Relaxed structures: Cmcm CaAg(010) on Pmn21 Cu2ZnSiS4(010)

5 cells of CaAg(010) on 2 of Cu2ZnSiS4(010), with [10-1] along [001]; the film is strained by −0.1% and −4.9% in the plane and +2.3% along its normal. The learned potential PET-MAD placed the film on the substrate, for up to three pairs of terminations. DFT then relaxed up to 6 Å on each side of the interface, with the rest of the substrate held and the rest of the film rigid, and the same atoms of each slab alone.

The interface (30 Ag, 30 Ca, 24 Cu, 48 S, 12 Si and 12 Zn atoms), relaxed in r2SCAN+rVV10:
156
Lattice="6.0986 0 0 0 14.566 0 0 0 48" pbc="T T F"
S 0.712 1.728 6.967
S 0.714 5.562 6.965
S 0.712 9.011 6.967
S 0.714 12.845 6.965
Cu 2.787 1.819 7.656
Cu 2.786 5.462 7.659
Cu 2.787 9.102 7.656
Cu 2.786 12.745 7.659
S 4.014 0 7.986
S 4.014 7.283 7.986
Si 0.075 0.003 8.05
Si 0.075 7.286 8.05
Zn 0.134 3.647 8.189
Zn 0.134 10.93 8.189
S 3.852 3.641 8.328
S 3.852 10.924 8.328
S 0.755 0.004 10.1
Zn 3.095 0.002 10.146
S 0.755 7.287 10.1
Zn 3.095 7.285 10.146
Si 3.098 3.643 10.328
Si 3.098 10.927 10.328
S 0.959 3.643 10.37
S 0.959 10.926 10.37
Cu 6.093 1.79 11.284
S 3.828 1.901 11.347
S 3.828 5.387 11.346
Cu 6.092 5.499 11.283
Cu 6.093 9.073 11.284
S 3.828 9.184 11.347
S 3.828 12.67 11.346
Cu 6.092 12.782 11.283
S 0.771 1.729 13.445
S 0.771 5.554 13.445
S 0.771 9.012 13.445
S 0.771 12.837 13.445
Cu 3.031 1.84 13.489
Cu 3.031 5.443 13.489
Cu 3.031 9.123 13.489
Cu 3.031 12.726 13.489
S 4.003 0 14.428
S 4.003 7.283 14.428
Si 0.045 0 14.491
Si 0.045 7.283 14.491
Zn 0.037 3.642 14.61
Zn 0.037 10.925 14.61
S 3.802 3.642 14.659
S 3.802 10.925 14.659
S 0.752 0 16.505
S 0.752 7.283 16.505
Zn 3.087 0 16.554
Zn 3.087 7.283 16.554
S 0.954 3.642 16.736
Si 3.094 3.642 16.673
S 0.954 10.925 16.736
Si 3.094 10.925 16.673
Cu 6.08 1.802 17.675
S 3.82 1.912 17.719
S 3.82 5.37 17.719
Cu 6.08 5.481 17.675
Cu 6.08 9.085 17.675
S 3.82 9.195 17.719
S 3.82 12.653 17.719
Cu 6.08 12.764 17.675
S 0.765 1.759 19.808
S 0.734 5.532 19.836
S 0.767 12.81 19.839
Cu 3.014 1.852 19.852
Cu 2.989 5.466 19.851
S 0.749 9.026 19.852
Cu 3.015 9.11 19.875
Cu 3.017 12.732 19.855
S 4.035 0.011 20.717
Si 0.085 0.015 20.85
S 3.976 7.272 20.824
Si 0.031 7.278 20.884
Zn 6.086 3.627 21.028
S 3.744 3.655 21.009
S 3.786 10.943 21.006
Zn 0.03 10.917 21.082
Zn 3.13 14.556 22.791
S 0.789 0.096 22.888
S 0.731 7.287 22.936
Si 2.993 3.58 23.008
Zn 3.078 7.317 22.957
Si 3.114 10.929 23.034
S 0.85 3.477 23.191
S 0.97 10.785 23.252
Cu 5.832 5.373 23.546
Cu 6.029 12.721 23.508
S 3.858 1.876 24.019
S 4.013 9.231 23.966
S 3.862 12.692 24.073
S 3.675 5.298 24.153
Cu 0.263 8.782 24.711
Cu 0.144 1.617 24.796
Ca 2.468 0.064 26.104
Ca 1.211 5.894 26.247
Ca 4.37 3.312 26.421
Ca 5.853 11.637 26.405
Ca 3.052 8.992 26.527
Ag 5.522 0.378 27.02
Ag 1.253 2.759 27.013
Ag 0.092 8.633 27.242
Ag 4.252 6.295 27.298
Ag 2.784 11.844 27.364
Ag 3.274 1.497 28.736
Ag 5.995 4.658 28.796
Ag 1.038 13.44 28.802
Ag 2.041 7.321 28.935
Ag 4.565 10.304 28.929
Ca 2.856 4.431 29.586
Ca 4.113 13.303 29.643
Ca 0.242 1.714 29.698
Ca 1.482 10.365 29.698
Ca 5.138 7.454 29.851
Ca 3.373 1.635 32.156
Ca 5.813 4.548 32.156
Ca 2.153 7.461 32.156
Ca 4.593 10.375 32.156
Ca 0.934 13.288 32.156
Ag 0.325 1.636 32.966
Ag 2.764 4.549 32.966
Ag 5.204 7.463 32.966
Ag 1.545 10.376 32.966
Ag 3.984 13.289 32.966
Ag 2.153 0.179 34.648
Ag 4.592 3.092 34.648
Ag 0.933 6.006 34.648
Ag 3.372 8.919 34.648
Ag 5.812 11.832 34.648
Ca 5.2 0.179 35.459
Ca 1.541 3.092 35.459
Ca 3.98 6.005 35.459
Ca 0.321 8.918 35.459
Ca 2.761 11.831 35.459
Ca 2.153 0.175 37.879
Ca 4.592 3.088 37.879
Ca 0.933 6.001 37.879
Ca 3.372 8.914 37.879
Ca 5.812 11.828 37.879
Ag 5.206 0.176 38.681
Ag 1.547 3.089 38.681
Ag 3.987 6.002 38.681
Ag 0.328 8.916 38.681
Ag 2.767 11.829 38.681
Ag 3.376 1.63 40.328
Ag 5.815 4.543 40.328
Ag 2.156 7.457 40.328
Ag 4.595 10.37 40.328
Ag 0.936 13.283 40.328
Ca 0.325 1.629 41.155
Ca 2.764 4.543 41.155
Ca 5.203 7.456 41.155
Ca 1.544 10.369 41.155
Ca 3.984 13.282 41.155

The strained slab of Cmcm CaAg(010) alone (30 Ag and 30 Ca atoms), relaxed in r2SCAN+rVV10:
60
Lattice="6.0986 0 0 0 14.566 0 0 0 28" pbc="T T F"
Ca 2.163 0.183 6.652
Ca 4.602 3.096 6.652
Ca 0.943 6.01 6.652
Ca 3.382 8.923 6.652
Ca 5.822 11.836 6.652
Ag 5.214 0.184 7.478
Ag 1.554 3.097 7.478
Ag 3.994 6.01 7.478
Ag 0.335 8.924 7.478
Ag 2.774 11.837 7.478
Ag 3.385 1.642 9.127
Ag 5.824 4.555 9.127
Ag 2.165 7.468 9.127
Ag 4.605 10.381 9.127
Ag 0.946 13.294 9.127
Ca 0.333 1.64 9.928
Ca 2.773 4.554 9.928
Ca 5.212 7.467 9.928
Ca 1.553 10.38 9.928
Ca 3.992 13.293 9.928
Ca 3.381 1.644 12.348
Ca 5.82 4.557 12.348
Ca 2.161 7.47 12.348
Ca 4.6 10.383 12.348
Ca 0.941 13.296 12.348
Ag 0.332 1.645 13.159
Ag 2.772 4.558 13.159
Ag 5.211 7.471 13.159
Ag 1.552 10.384 13.159
Ag 3.991 13.297 13.159
Ag 2.16 0.188 14.841
Ag 4.599 3.101 14.841
Ag 0.94 6.014 14.841
Ag 3.38 8.927 14.841
Ag 5.819 11.841 14.841
Ca 5.207 0.187 15.652
Ca 1.548 3.1 15.652
Ca 3.988 6.014 15.652
Ca 0.329 8.927 15.652
Ca 2.768 11.84 15.652
Ca 2.16 0.183 18.071
Ca 4.599 3.097 18.071
Ca 0.94 6.01 18.071
Ca 3.38 8.923 18.071
Ca 5.819 11.836 18.071
Ag 5.214 0.185 18.873
Ag 1.554 3.098 18.873
Ag 3.994 6.011 18.873
Ag 0.335 8.924 18.873
Ag 2.774 11.837 18.873
Ag 3.383 1.639 20.521
Ag 5.822 4.552 20.521
Ag 2.163 7.465 20.521
Ag 4.603 10.378 20.521
Ag 0.943 13.292 20.521
Ca 0.332 1.638 21.348
Ca 2.771 4.551 21.348
Ca 5.211 7.464 21.348
Ca 1.552 10.378 21.348
Ca 3.991 13.291 21.348
